Relaxed structures from a DFT study of TiCl4 adsorbed on bare NiAl(110)

They can include metastable forms and reference structures, such as a clean host or a free molecule. Learned potentials proposed many of the starting structures, and made any amorphous part.

A slab (Al32Cl4Ni32Ti), relaxed in rev-vdW-DF2 with the first 32 atoms held:
69
Lattice="11.5225 0 0 -5.7612 8.1476 0 0 0 27.2187" pbc="T T F"
Al 1.441 0 5.04
Al 4.321 0 5.04
Al 7.202 0 5.04
Al 10.082 0 5.04
Ni 0 2.037 5.04
Ni 2.88 2.037 5.04
Ni 5.761 2.037 5.04
Ni 8.641 2.037 5.04
Al -1.441 4.074 5.04
Al 1.441 4.074 5.04
Al 4.321 4.074 5.04
Al 7.202 4.074 5.04
Ni -2.88 6.111 5.04
Ni 0 6.111 5.04
Ni 2.88 6.111 5.04
Ni 5.761 6.111 5.04
Ni 0 0 7.078
Ni 2.88 0 7.078
Ni 5.761 0 7.078
Ni 8.641 0 7.078
Al -1.441 2.037 7.078
Al 1.441 2.037 7.078
Al 4.321 2.037 7.078
Al 7.202 2.037 7.078
Ni -2.88 4.074 7.078
Ni 0 4.074 7.078
Ni 2.88 4.074 7.078
Ni 5.761 4.074 7.078
Al -4.321 6.111 7.078
Al -1.441 6.111 7.078
Al 1.441 6.111 7.078
Al 4.321 6.111 7.078
Al 1.436 0 9.095
Al 4.325 0.001 9.095
Al 7.198 0 9.095
Al 10.085 0 9.095
Ni -0.001 2.032 9.065
Ni 2.896 2.036 9.112
Ni 8.626 2.036 9.123
Ni 5.76 2.053 9.137
Al -1.428 4.073 9.093
Al 1.428 4.075 9.093
Al 4.313 4.075 9.097
Al 7.209 4.073 9.097
Ni -2.896 6.112 9.112
Ni 0.001 6.116 9.065
Ni 2.896 6.112 9.123
Ni 5.762 6.095 9.137
Ni 2.881 0 10.999
Ni 5.761 0.007 10.998
Ni 8.642 0 11.001
Ni -2.841 4.076 10.981
Ni 0 4.074 11.026
Ni 2.841 4.072 10.981
Ni 5.761 8.141 10.999
Ni 5.761 4.074 11.057
Al -1.413 2.027 11.224
Al 1.415 2.029 11.224
Al -1.414 6.119 11.224
Al 1.413 6.121 11.224
Al 4.305 2.016 11.366
Al 7.217 2.014 11.363
Al -4.306 6.131 11.367
Al 4.306 6.134 11.363
Ti 5.761 4.074 13.322
Cl 4.15 2.378 13.791
Cl 7.405 2.409 13.783
Cl 4.117 5.739 13.784
Cl 7.372 5.769 13.791

A slab (Al32Cl4Ni32Ti), relaxed in vdW-DF2 with the first 32 atoms held:
69
Lattice="11.7522 0 0 -5.8761 8.3101 0 0 0 27.7614" pbc="T T F"
Al 1.469 0 5.141
Al 4.407 0 5.141
Al 7.346 0 5.141
Al 10.283 0 5.141
Ni 0 2.078 5.141
Ni 2.938 2.078 5.141
Ni 5.876 2.078 5.141
Ni 8.814 2.078 5.141
Al -1.469 4.155 5.141
Al 1.469 4.155 5.141
Al 4.407 4.155 5.141
Al 7.346 4.155 5.141
Ni -2.938 6.233 5.141
Ni 0 6.233 5.141
Ni 2.938 6.233 5.141
Ni 5.876 6.233 5.141
Ni 0 0 7.219
Ni 2.938 0 7.219
Ni 5.876 0 7.219
Ni 8.814 0 7.219
Al -1.469 2.078 7.219
Al 1.469 2.078 7.219
Al 4.407 2.078 7.219
Al 7.346 2.078 7.219
Ni -2.938 4.155 7.219
Ni 0 4.155 7.219
Ni 2.938 4.155 7.219
Ni 5.876 4.155 7.219
Al -4.407 6.233 7.219
Al -1.469 6.233 7.219
Al 1.469 6.233 7.219
Al 4.407 6.233 7.219
Ni 0 2.07 9.235
Ni 0 6.241 9.235
Al 1.466 -0.001 9.285
Al 4.41 0.001 9.285
Al 7.341 0.001 9.284
Al 10.287 0 9.284
Ni 2.953 2.078 9.278
Ni 5.875 2.096 9.311
Ni 8.798 2.078 9.291
Al -1.452 4.154 9.275
Al 1.452 4.156 9.275
Al 4.41 4.156 9.298
Al 7.342 4.154 9.299
Ni -2.953 6.233 9.278
Ni 2.954 6.232 9.291
Ni 5.877 6.214 9.311
Ni 2.938 0 11.238
Ni 5.875 0.014 11.236
Ni 8.814 0 11.235
Ni -2.886 4.159 11.2
Ni 2.886 4.152 11.2
Ni 5.878 8.297 11.236
Ni 0 4.155 11.259
Ni 5.876 4.155 11.344
Al -1.436 2.066 11.453
Al 1.44 2.068 11.457
Al -1.44 6.242 11.457
Al 1.436 6.244 11.453
Al 7.371 2.05 11.617
Al 4.378 2.052 11.621
Al -4.379 6.258 11.622
Al 4.381 6.261 11.617
Ti 5.876 4.155 13.678
Cl 4.233 2.442 14.144
Cl 7.554 2.442 14.113
Cl 4.199 5.869 14.114
Cl 7.519 5.869 14.144
